Relaxed point defects in NiZnSb (F-43m)

Each is one defect in a periodic cell, named by the atoms that it adds and removes. Nearby atoms may have rearranged, and its site needn't be the most stable one. Unless it was free, the lattice is the bulk crystal's, which may come from another functional.

One Ni vacancy (Ni15Sb16Zn16), relaxed in r2SCAN:
47
Lattice="-5.8816 5.8816 -5.8816 5.8816 5.8816 -5.8816 5.8816 -5.8816 -5.8816" pbc="T T T"
Sb 4.398 4.398 -13.214
Ni 2.917 2.917 -11.75
Zn 1.438 1.438 -10.325
Sb 4.431 1.484 -10.28
Zn 7.36 1.477 -10.286
Sb 1.484 4.431 -10.28
Zn 4.405 4.405 -10.285
Zn 1.477 7.36 -10.286
Ni 2.917 0.013 -8.847
Ni 8.847 -0.013 -8.847
Ni 0.013 2.917 -8.847
Ni 5.895 2.965 -8.798
Ni 2.965 5.895 -8.798
Ni -0.013 8.847 -8.847
Zn 1.477 -1.477 -7.36
Sb 4.398 -1.451 -7.365
Zn 7.359 -1.478 -7.359
Zn -1.477 1.477 -7.36
Zn 4.405 1.478 -7.359
Sb 7.365 1.451 -7.365
Sb -1.451 4.398 -7.365
Zn 1.478 4.405 -7.359
Zn -1.478 7.359 -7.359
Sb 1.451 7.365 -7.365
Sb 1.484 1.484 -7.332
Sb 4.444 4.444 -7.32
Ni 2.965 -2.965 -5.895
Ni 0 0 -5.882
Ni 5.882 0 -5.882
Ni -2.965 2.965 -5.895
Ni 2.965 2.965 -5.869
Ni 0 5.882 -5.882
Sb 4.444 -4.444 -4.444
Sb 1.484 -1.484 -4.431
Zn 4.405 -1.478 -4.405
Sb -1.484 1.484 -4.431
Zn 1.477 1.477 -4.403
Sb 4.398 1.451 -4.398
Sb -4.444 4.444 -4.444
Zn -1.478 4.405 -4.405
Sb 1.451 4.398 -4.398
Zn 4.443 4.443 -4.443
Ni 2.917 -0.013 -2.917
Ni -0.013 2.917 -2.917
Zn 1.438 -1.438 -1.438
Zn -1.438 1.438 -1.438
Sb 1.438 1.438 -1.438

One Zn vacancy (Ni16Sb16Zn15), relaxed in r2SCAN:
47
Lattice="-5.8816 5.8816 -5.8816 5.8816 5.8816 -5.8816 5.8816 -5.8816 -5.8816" pbc="T T T"
Sb 4.433 4.433 -13.256
Sb 1.47 1.47 -13.157
Zn 4.413 1.481 -13.236
Zn 1.481 4.413 -13.236
Ni 2.986 2.986 -11.808
Ni 5.873 0.016 -11.748
Ni 8.831 2.925 -11.748
Ni 0.016 5.873 -11.748
Ni 2.925 8.831 -11.748
Zn 4.413 -1.472 -10.282
Sb 1.47 -1.393 -10.293
Sb -1.393 1.47 -10.293
Sb 4.334 1.47 -10.293
Zn 7.352 1.47 -10.293
Sb 1.47 4.334 -10.293
Zn -1.472 4.413 -10.282
Zn 4.413 4.413 -10.304
Zn 1.47 7.352 -10.293
Ni 2.986 -0.045 -8.778
Ni 8.831 0.016 -8.838
Ni 5.873 2.925 -8.838
Ni -0.045 2.986 -8.778
Ni 2.925 5.873 -8.838
Ni 0.016 8.831 -8.838
Zn 1.481 -1.472 -7.35
Zn -1.472 1.481 -7.35
Sb 1.47 1.47 -7.429
Zn 4.413 1.46 -7.35
Sb 7.352 1.47 -7.352
Zn 1.46 4.413 -7.35
Sb 4.389 4.389 -7.374
Zn 7.341 4.409 -7.354
Zn 4.409 7.341 -7.354
Sb 1.47 7.352 -7.352
Sb 4.433 -1.493 -7.33
Sb -1.493 4.433 -7.33
Ni 0.016 0.016 -5.89
Ni 2.925 2.925 -5.89
Ni 5.837 5.837 -5.927
Sb 1.47 -1.47 -4.411
Sb -1.47 1.47 -4.411
Zn 1.47 1.47 -4.411
Sb 4.411 1.47 -4.411
Sb 1.47 4.411 -4.411
Zn 4.409 4.409 -4.422
Ni 2.925 0.016 -2.933
Ni 0.016 2.925 -2.933
